Relaxed structures from a DFT study of Be on Ga's site at the Ga core of the 90° Shockley partial in GaAs (F-43m)

They can include metastable forms and reference structures, such as a clean host or a free molecule. Learned potentials proposed many of the starting structures, and made any amorphous part.

The defect in the dipole's cell (As288BeGa287, charge +2, net moment 1 μB), relaxed in r2SCAN:
576
Lattice="19.6274 -19.6999 0.0151 21.968 19.6999 -0.0305 0 0 16.0337" pbc="T T T"
As 20.433 -16.825 0.018
Ga 22.719 -15.99 0.022
As 15.679 -13.535 0.014
As 22.619 -13.535 0.013
Ga 17.999 -12.71 0.014
Ga 24.896 -12.671 0.006
As 10.98 -10.259 0.024
As 17.967 -10.249 0.006
Ga 20.286 -9.433 0.004
Ga 29.505 -6.198 0.013
Ga 8.608 -6.117 0.02
As 29.563 -3.742 0.006
As 8.531 -3.649 0.026
Ga 3.816 -2.869 0.023
Ga 1.116 0.419 0.032
Be 14.51 0.678 -0.002
As 35.447 2.823 0.004
As 7.621 2.89 -0.001
Ga 37.758 3.708 -0.008
As 30.599 6.102 0.029
As 16.688 6.162 -0.009
As 23.58 6.165 -0.009
Ga 18.991 6.976 -0.012
Ga 25.912 6.978 -0.002
Ga 32.937 6.95 0
As 12.135 9.412 -0.016
As 19.016 9.425 -0.004
As 25.95 9.44 -0.003
Ga 14.431 10.209 0.02
Ga 21.316 10.259 -0.01
Ga 28.277 10.261 0.011
As 21.281 12.715 -0.011
As 28.257 12.73 -0.002
Ga 16.691 13.464 -0.013
Ga 23.585 13.54 -0.011
As 23.48 15.997 -0.018
Ga 18.854 16.798 -0.019
As 3.466 -0.416 0.099
Ga 7.997 0.428 0.093
Ga 30.584 3.616 0.082
As 14.406 12.645 0.064
Ga 31.874 -3.016 0.212
As 32.432 -0.627 0.723
As 34.726 -0.619 1.741
Ga 11.082 0.671 1.755
As 12.24 -3.595 1.878
Ga 14.66 -2.794 1.942
As 28.786 -0.475 1.94
As 15.017 -0.345 1.88
Ga 24.323 0.43 1.922
As 10.916 3.054 1.948
Ga 8.686 7.033 1.949
As 16.985 -16.818 2.016
Ga 19.287 -15.984 2.022
As 19.169 -13.532 2.016
As 26.038 -13.497 1.996
Ga 14.47 -12.751 2.018
Ga 21.471 -12.711 2.015
As 14.466 -10.268 2.011
As 21.437 -10.257 2.006
As 28.301 -10.242 1.988
Ga 30.614 -9.503 1.996
Ga 9.814 -9.405 2.031
Ga 16.799 -9.438 2.013
Ga 23.736 -9.428 2.005
As 30.606 -7.079 2.002
As 16.841 -6.968 2.01
As 23.766 -6.977 1.998
As 9.825 -6.911 2.021
Ga 19.178 -6.155 2.003
Ga 26.07 -6.168 1.995
Ga 12.174 -6.082 1.954
As 5.035 -3.668 2.033
As 19.304 -3.695 2.001
As 26.163 -3.713 1.989
Ga 35.108 -3.038 2.006
Ga 21.642 -2.86 1.99
Ga 28.468 -2.932 2.006
As 21.967 -0.412 1.967
Ga 17.39 0.411 1.968
Ga 39.283 0.43 1.979
As 4.237 2.874 2.011
As 17.689 2.862 1.975
As 24.63 2.874 1.977
Ga 34.155 3.569 2.008
Ga 20.004 3.697 1.982
Ga 27.005 3.669 1.991
Ga 6.48 3.767 1.98
Ga 13.249 3.76 1.956
As 27.084 6.138 1.996
As 34.1 6.069 1.996
As 13.262 6.191 1.981
As 20.119 6.151 1.992
Ga 29.433 6.938 2.039
Ga 15.564 6.974 1.996
Ga 22.431 6.987 1.994
As 15.575 9.41 2.017
As 22.47 9.445 1.996
As 29.46 9.425 2.015
Ga 17.868 10.234 2
Ga 24.787 10.27 1.998
As 17.833 12.682 2.002
As 24.765 12.733 1.996
Ga 20.118 13.521 1.994
Ga 27.084 13.567 2.003
As 20.01 15.975 1.984
Ga 22.291 16.815 1.985
As 21.976 19.273 1.998
Ga 32.892 -6.302 2.11
Ga 7.354 -2.796 2.065
Ga 4.668 0.432 2.08
As 31.706 2.77 2.135
As 32.856 -3.872 2.236
As 7.073 -0.334 2.22
Ga 31.031 0.396 2.448
As 11.762 -0.421 3.806
Ga 11.143 -2.836 3.933
As 38.083 -0.432 3.919
Ga 27.642 0.405 3.896
Ga 35.697 0.413 3.88
As 20.442 -16.824 4.026
Ga 22.728 -15.99 4.032
As 15.675 -13.546 4.018
As 22.615 -13.541 4.02
Ga 17.997 -12.719 4.018
Ga 24.901 -12.712 4.016
As 10.98 -10.27 4.028
As 17.969 -10.26 4.012
As 24.861 -10.269 4.008
Ga 27.153 -9.467 3.997
Ga 13.304 -9.403 4.008
Ga 20.287 -9.44 4.009
As 20.326 -6.983 4.002
As 27.156 -7.037 4
As 13.325 -6.913 3.988
Ga 29.467 -6.332 4.005
Ga 22.638 -6.153 4
Ga 15.675 -6.108 4.001
Ga 8.666 -6.034 4.033
As 29.46 -3.918 3.994
As 36.241 -3.77 4.029
As 22.757 -3.698 3.992
As 15.764 -3.631 3.991
As 8.678 -3.522 4.042
Ga 3.795 -2.876 4.027
Ga 18.15 -2.855 3.994
Ga 25.072 -2.873 3.989
As 3.481 -0.418 4.043
As 18.463 -0.407 4.003
As 25.34 -0.421 3.962
Ga 1.147 0.424 4.009
Ga 20.835 0.425 3.98
Ga 14.07 0.453 3.971
As 28.145 2.827 4.018
As 14.29 2.896 3.974
As 21.135 2.871 3.984
As 35.417 2.855 3.996
As 7.553 3.003 4.016
Ga 16.597 3.7 3.982
Ga 23.475 3.703 3.982
Ga 37.755 3.697 3.981
Ga 9.801 3.875 3.999
As 16.678 6.147 4.001
As 23.587 6.163 3.992
As 9.829 6.284 3.958
Ga 32.939 6.936 4.009
Ga 12.138 7.013 3.984
Ga 18.982 6.968 3.995
Ga 25.921 6.984 3.997
As 12.132 9.439 3.997
As 19.012 9.417 4
As 25.965 9.453 3.999
Ga 14.44 10.196 4.03
Ga 21.311 10.253 4
Ga 28.296 10.289 4.011
As 21.276 12.708 3.998
As 28.301 12.775 4.003
Ga 16.691 13.48 4.014
Ga 23.578 13.534 3.997
As 23.466 15.989 3.991
Ga 18.856 16.816 3.981
Ga 30.568 3.608 4.13
As 30.593 6.094 4.072
As 14.424 12.623 4.073
Ga 31.669 -3.044 4.239
Ga 8.062 0.622 4.33
As 31.152 -0.639 4.767
Ga 10.287 0.644 5.406
As 28.848 -0.624 5.754
As 34.782 -0.482 5.928
Ga 39.258 0.419 5.933
As 10.929 2.958 5.929
As 16.962 -16.826 6.02
Ga 19.272 -15.996 6.027
As 19.159 -13.541 6.025
As 26.037 -13.491 6.036
Ga 14.508 -12.709 6.022
Ga 21.464 -12.72 6.025
As 21.429 -10.266 6.017
As 14.484 -10.24 6.009
As 28.302 -10.237 6.006
Ga 30.611 -9.483 6.021
Ga 9.814 -9.41 6.033
Ga 16.812 -9.423 6.01
Ga 23.728 -9.44 6.011
As 30.606 -7.055 6.031
As 16.848 -6.958 5.995
As 23.754 -6.992 6.007
As 9.826 -6.917 6.034
Ga 19.183 -6.152 6.001
Ga 26.057 -6.198 6.005
Ga 12.172 -6.084 6.013
As 26.125 -3.753 6.002
As 5.003 -3.702 6.025
As 19.307 -3.695 5.988
As 12.228 -3.592 6.015
Ga 28.426 -3.028 5.98
Ga 21.644 -2.862 5.993
Ga 35.083 -2.946 6.016
Ga 7.308 -2.827 6.035
Ga 14.636 -2.813 6.031
As 21.954 -0.413 5.982
Ga 17.341 0.425 6.028
Ga 24.285 0.44 5.977
As 4.226 2.882 6.032
As 17.689 2.866 5.994
As 24.608 2.883 5.995
Ga 20.014 3.695 5.991
Ga 26.97 3.696 5.993
Ga 34.235 3.686 6.038
Ga 6.478 3.773 6.041
Ga 13.209 3.757 5.964
As 34.154 6.148 6.012
As 13.253 6.189 5.986
As 20.118 6.15 5.999
As 27.071 6.157 6.009
Ga 8.691 7.035 5.983
Ga 15.558 6.971 6.007
Ga 22.433 6.979 5.997
Ga 29.417 6.965 6.048
As 15.575 9.407 6.032
As 22.468 9.436 6.002
As 29.453 9.443 6.023
Ga 17.872 10.225 6.006
Ga 24.784 10.256 6.003
As 17.843 12.669 6.006
As 24.754 12.716 6.001
Ga 20.121 13.53 6
Ga 27.069 13.541 6.003
As 20.012 15.987 5.99
Ga 22.295 16.825 5.994
As 21.989 19.285 5.975
Ga 32.901 -6.29 6.087
As 6.788 -0.407 6.148
As 14.936 -0.354 6.111
Ga 4.491 0.426 6.091
As 31.907 2.821 6.149
As 32.869 -3.857 6.168
Ga 32.553 0.44 6.457
As 10.278 -0.389 7.703
Ga 10.841 -2.812 7.937
As 25.494 -0.418 7.918
Ga 27.893 0.418 7.887
Ga 35.937 0.388 7.884
Ga 9.856 3.804 7.944
As 20.429 -16.825 8.036
Ga 22.714 -15.989 8.043
As 15.679 -13.534 8.031
As 22.617 -13.534 8.032
Ga 17.998 -12.709 8.03
Ga 24.895 -12.67 8.027
As 10.979 -10.261 8.041
As 17.966 -10.248 8.02
As 24.875 -10.229 8.018
Ga 13.312 -9.43 8.018
Ga 20.286 -9.434 8.019
Ga 27.174 -9.42 8.009
As 13.353 -6.954 7.997
As 20.322 -6.975 8.011
As 27.199 -6.978 8.013
Ga 15.701 -6.15 8.008
Ga 29.507 -6.201 8.029
Ga 8.602 -6.126 8.039
Ga 22.639 -6.15 8.01
As 36.233 -3.794 8.003
As 8.517 -3.659 8.045
As 15.824 -3.689 7.995
As 22.759 -3.69 8
As 29.564 -3.744 8.023
Ga 3.813 -2.869 8.042
Ga 18.187 -2.875 8
Ga 25.08 -2.859 7.999
As 18.52 -0.429 7.982
As 38.237 -0.437 7.972
Ga 1.111 0.419 8.05
Ga 20.849 0.426 7.98
As 35.447 2.823 8.021
As 7.623 2.899 8.021
As 21.137 2.873 7.997
As 28.179 2.856 7.975
As 14.318 3.02 8
Ga 16.637 3.747 7.998
Ga 23.472 3.712 7.999
Ga 37.758 3.708 8.009
As 30.598 6.101 8.046
As 9.836 6.228 7.972
As 16.699 6.182 8.011
As 23.579 6.165 8.007
Ga 32.937 6.949 8.018
Ga 12.133 6.999 7.992
Ga 19.001 6.989 8.005
Ga 25.911 6.976 8.014
As 12.134 9.423 8.001
As 19.021 9.435 8.013
As 25.948 9.438 8.014
Ga 14.432 10.212 8.037
Ga 21.32 10.264 8.007
Ga 28.274 10.257 8.028
As 21.283 12.719 8.006
As 28.251 12.726 8.015
Ga 16.692 13.466 8.004
Ga 23.586 13.541 8.006
As 23.478 15.997 8
Ga 18.855 16.799 7.998
As 3.46 -0.417 8.118
Ga 7.936 0.438 8.129
Ga 30.584 3.616 8.098
As 14.407 12.648 8.081
Ga 31.875 -3.017 8.229
Ga 13.95 0.63 8.18
As 32.433 -0.627 8.74
Ga 11.554 0.645 9.492
As 34.727 -0.618 9.758
As 12.236 -3.59 9.891
Ga 24.329 0.43 9.932
As 10.956 2.979 9.941
As 16.984 -16.818 10.034
Ga 19.285 -15.983 10.041
As 19.167 -13.531 10.033
As 26.04 -13.497 10.016
Ga 14.47 -12.751 10.036
Ga 21.47 -12.71 10.033
As 14.465 -10.268 10.029
As 21.436 -10.256 10.023
As 28.301 -10.242 10.006
Ga 30.614 -9.503 10.018
Ga 9.815 -9.404 10.049
Ga 16.799 -9.439 10.028
Ga 23.735 -9.426 10.023
As 30.607 -7.078 10.021
As 16.84 -6.969 10.025
As 23.765 -6.975 10.015
As 9.827 -6.91 10.038
Ga 19.178 -6.159 10.017
Ga 26.069 -6.165 10.013
Ga 12.174 -6.079 9.97
As 19.307 -3.698 10.012
As 26.162 -3.711 10.005
Ga 35.109 -3.037 10.023
Ga 21.644 -2.86 10.003
Ga 28.469 -2.932 10.022
Ga 14.666 -2.843 9.98
As 28.785 -0.475 9.956
As 15.15 -0.412 10.037
As 21.975 -0.412 9.972
Ga 17.474 0.43 9.99
Ga 39.284 0.431 9.997
As 4.235 2.874 10.03
As 17.707 2.876 10.003
As 24.631 2.876 9.993
Ga 34.155 3.569 10.026
Ga 20.021 3.705 10.003
Ga 27.006 3.67 10.007
Ga 6.479 3.766 10
Ga 13.212 3.842 10.005
As 27.085 6.139 10.013
As 34.099 6.069 10.013
As 20.124 6.157 10.009
As 13.268 6.252 10.014
Ga 8.689 7.033 9.967
Ga 15.578 6.992 10.02
Ga 22.436 6.99 10.011
As 15.582 9.424 10.036
As 22.472 9.447 10.013
As 29.46 9.426 10.032
Ga 17.874 10.244 10.019
Ga 24.788 10.271 10.016
As 17.835 12.69 10.02
As 24.765 12.733 10.013
Ga 20.121 13.525 10.012
Ga 27.083 13.566 10.022
As 20.012 15.978 10.002
Ga 22.292 16.817 10.004
As 21.977 19.274 10.019
Ga 32.892 -6.301 10.128
As 5.033 -3.671 10.051
Ga 7.351 -2.8 10.09
Ga 4.655 0.43 10.103
Ga 29.434 6.938 10.056
As 31.706 2.77 10.152
As 32.856 -3.871 10.254
As 7.051 -0.343 10.252
Ga 31.03 0.396 10.465
As 11.811 -0.385 11.74
As 38.083 -0.431 11.937
Ga 27.641 0.406 11.912
Ga 35.697 0.413 11.897
As 20.441 -16.824 12.044
As 15.675 -13.545 12.035
As 22.615 -13.541 12.038
Ga 17.996 -12.719 12.034
Ga 24.9 -12.711 12.032
As 10.98 -10.268 12.046
As 17.969 -10.259 12.029
As 24.861 -10.268 12.025
Ga 27.153 -9.466 12.014
Ga 13.303 -9.4 12.026
Ga 20.287 -9.44 12.026
As 20.325 -6.982 12.019
As 27.155 -7.036 12.017
As 13.326 -6.907 12.006
Ga 29.466 -6.332 12.024
Ga 22.637 -6.151 12.017
Ga 15.681 -6.12 12.025
Ga 8.674 -6.021 12.05
As 29.459 -3.918 12.012
As 36.241 -3.769 12.047
As 22.756 -3.695 12.008
As 15.78 -3.649 12.026
Ga 3.796 -2.877 12.046
Ga 18.164 -2.861 12.01
Ga 25.071 -2.871 12.006
Ga 11.177 -2.785 11.952
As 18.526 -0.417 12.019
As 25.338 -0.418 11.978
Ga 1.148 0.424 12.032
Ga 20.876 0.426 11.998
As 28.144 2.828 12.035
As 14.297 2.889 11.971
As 21.145 2.875 12.005
As 35.417 2.855 12.014
As 7.569 2.997 12.026
Ga 16.596 3.699 12.011
Ga 23.482 3.707 12.001
Ga 37.754 3.697 11.999
Ga 9.829 3.849 11.972
As 16.684 6.148 12.02
As 23.591 6.166 12.01
As 9.838 6.265 11.963
Ga 32.939 6.937 12.027
Ga 12.137 7.022 12.023
Ga 18.985 6.969 12.014
Ga 25.924 6.987 12.014
As 12.131 9.446 12.025
As 19.014 9.418 12.018
As 25.968 9.457 12.016
Ga 14.44 10.199 12.049
Ga 21.313 10.255 12.018
Ga 28.3 10.294 12.028
As 21.277 12.709 12.016
As 28.307 12.78 12.02
Ga 16.692 13.482 12.032
Ga 23.579 13.534 12.015
As 23.467 15.989 12.009
Ga 18.856 16.817 11.999
Ga 22.727 -15.99 12.05
As 8.699 -3.507 12.056
As 3.481 -0.418 12.071
Ga 14.102 0.433 12.064
Ga 30.568 3.608 12.147
As 30.594 6.095 12.089
As 14.424 12.625 12.091
Ga 31.668 -3.043 12.256
Ga 8.07 0.612 12.338
As 31.15 -0.639 12.784
Ga 10.331 0.681 13.342
As 28.846 -0.623 13.772
As 34.781 -0.482 13.944
As 10.941 2.978 13.933
As 16.962 -16.826 14.038
Ga 19.272 -15.995 14.045
As 19.158 -13.54 14.042
As 26.04 -13.495 14.05
Ga 14.507 -12.708 14.039
Ga 21.463 -12.72 14.042
As 21.428 -10.265 14.034
As 14.484 -10.239 14.026
As 28.304 -10.243 14.019
Ga 30.61 -9.48 14.044
Ga 16.814 -9.426 14.03
Ga 23.727 -9.438 14.027
As 16.851 -6.964 14.019
As 23.752 -6.99 14.024
As 9.833 -6.907 14.05
Ga 19.185 -6.153 14.021
Ga 26.056 -6.197 14.022
Ga 12.178 -6.062 14.03
As 26.123 -3.752 14.019
As 5.012 -3.7 14.042
As 19.312 -3.695 14.01
As 12.245 -3.566 14.037
Ga 28.424 -3.027 13.997
Ga 21.648 -2.861 14.012
Ga 35.082 -2.946 14.033
Ga 7.321 -2.828 14.046
As 21.964 -0.413 14.013
Ga 17.392 0.411 14.023
Ga 24.291 0.441 14
Ga 39.257 0.419 13.951
As 4.234 2.88 14.045
As 17.693 2.862 14.017
As 24.611 2.884 14.015
Ga 13.243 3.717 13.989
Ga 20.01 3.695 14.011
Ga 26.972 3.698 14.011
Ga 6.486 3.769 14.046
As 20.121 6.149 14.016
As 34.154 6.148 14.029
As 13.261 6.16 14.008
As 27.074 6.159 14.026
Ga 8.695 7.026 13.985
Ga 15.555 6.968 14.024
Ga 22.435 6.98 14.015
As 15.575 9.405 14.049
As 22.469 9.436 14.02
As 29.456 9.447 14.04
Ga 17.871 10.222 14.023
Ga 24.786 10.258 14.021
As 17.843 12.667 14.024
As 24.757 12.717 14.018
Ga 20.121 13.529 14.018
Ga 27.073 13.543 14.019
As 20.012 15.987 14.007
Ga 22.294 16.825 14.011
As 21.987 19.285 13.994
Ga 9.817 -9.403 14.05
As 30.604 -7.052 14.051
Ga 32.9 -6.29 14.105
Ga 14.666 -2.791 14.06
Ga 4.511 0.424 14.113
Ga 34.235 3.686 14.056
Ga 29.419 6.969 14.065
As 32.868 -3.857 14.185
As 6.814 -0.407 14.169
As 15.018 -0.346 14.158
As 31.907 2.822 14.166
Ga 32.552 0.44 14.473
As 10.411 -0.345 15.721
As 25.495 -0.418 15.942
Ga 27.893 0.419 15.906
Ga 35.935 0.388 15.9
Ga 9.835 3.815 15.932
As 24.875 -10.23 16.033
Ga 13.312 -9.426 16.034
Ga 27.175 -9.424 16.022
As 20.322 -6.974 16.03
As 27.199 -6.98 16.028
As 13.354 -6.949 16.012
Ga 15.702 -6.148 16.029
Ga 22.639 -6.149 16.028
As 36.232 -3.795 16.02
As 15.833 -3.69 16.02
As 22.759 -3.689 16.021
Ga 18.192 -2.869 16.02
Ga 25.08 -2.859 16.018
Ga 10.857 -2.794 15.971
As 18.523 -0.424 16.015
As 38.235 -0.438 15.989
Ga 20.846 0.425 16.009
As 14.307 2.853 16.001
As 21.135 2.872 16.016
As 28.18 2.857 15.993
Ga 16.586 3.725 16.012
Ga 23.469 3.711 16.018
As 9.835 6.236 15.984
Ga 12.14 6.985 16.003
